Relaxed surfaces of SnIn2S4 (Pnma)

Miller indices refer to the conventional cell with roughly a = 11.6 Å, b = 3.9 Å, c = 13.8 Å. A slab's termination, or an adsorbate's site, needn't be the most stable one. Unless it was free, the lattice is the bulk crystal's, which may come from another functional.

A (101) slab (16 In, 32 S and 8 Sn atoms), relaxed in r2SCAN+rVV10 with the first 28 atoms held:
56
Lattice="3.8392 0 0 0 18.0637 0 0 0 31.7897" pbc="T T F"
S 2.879 12.168 11.581
S 0.96 4.894 11.794
In 0.96 0.088 11.853
Sn 0.96 14.506 12.555
In 2.879 9.987 12.893
S 2.879 1.48 12.962
S 2.879 7.476 13.859
S 0.96 16.75 14.149
In 0.96 5.798 14.214
S 2.879 13.764 14.523
S 0.96 10.405 14.729
S 2.879 4.086 15.061
Sn 0.96 2.017 15.437
In 2.879 16.098 15.735
In 0.96 12.623 16.054
Sn 2.879 8.64 16.353
S 0.96 6.571 16.729
S 2.879 0.253 17.06
S 0.96 14.957 17.267
In 2.879 4.859 17.575
S 2.879 11.971 17.641
S 0.96 3.181 17.931
S 0.96 9.177 18.828
In 0.96 0.671 18.896
Sn 2.879 14.215 19.234
In 2.879 10.57 19.936
S 2.879 5.763 19.996
S 0.96 16.553 20.209
Sn 0.96 0.958 7.389
S 2.879 17.278 7.389
S 0.96 7.522 7.591
S 2.879 10.615 8.383
S 0.96 13.866 8.617
S 2.879 4.162 8.703
In 2.879 15.333 8.968
In 0.96 5.659 9.19
Sn 2.879 8.265 9.248
S 0.96 1.593 9.909
In 0.96 11.397 9.94
In 2.879 3.188 11.085
S 2.879 16.379 11.23
S 0.96 9.166 11.368
S 2.879 1.491 20.422
S 0.96 12.342 20.56
In 0.96 7.469 20.704
In 2.879 17.324 21.85
S 2.879 9.065 21.88
Sn 0.96 2.392 22.541
In 2.879 4.999 22.6
In 0.96 13.388 22.822
S 0.96 6.495 23.086
S 2.879 14.855 23.173
S 0.96 0.043 23.407
S 2.879 3.136 24.199
Sn 2.879 9.699 24.401
S 0.96 11.443 24.4

A (001) slab (8 In, 16 S and 4 Sn atoms), relaxed in r2SCAN+rVV10 with the first 12 atoms held:
28
Lattice="3.8392 0 0 0 11.5664 0 0 0 27.184" pbc="T T F"
S 2.879 6.849 11.201
In 2.879 0.99 11.56
In 0.96 5.106 11.561
S 2.879 3.428 12.415
Sn 0.96 9.094 12.373
S 0.96 0.189 13.077
S 0.96 5.972 14.107
Sn 0.96 3.311 14.811
S 2.879 9.211 14.769
In 2.879 6.773 15.624
In 0.96 10.889 15.623
S 2.879 1.066 15.983
S 2.879 11.277 7.085
S 0.96 8.009 7.781
Sn 2.879 2.172 7.899
In 0.96 10.415 8.532
In 2.879 6.593 8.73
S 0.96 4.775 8.965
S 0.96 1.392 9.603
S 2.879 10.154 10.559
S 2.879 4.371 16.625
S 0.96 7.175 17.581
S 0.96 10.558 18.219
In 2.879 0.81 18.454
In 0.96 4.632 18.652
Sn 2.879 7.956 19.285
S 0.96 2.226 19.403
S 2.879 5.494 20.099
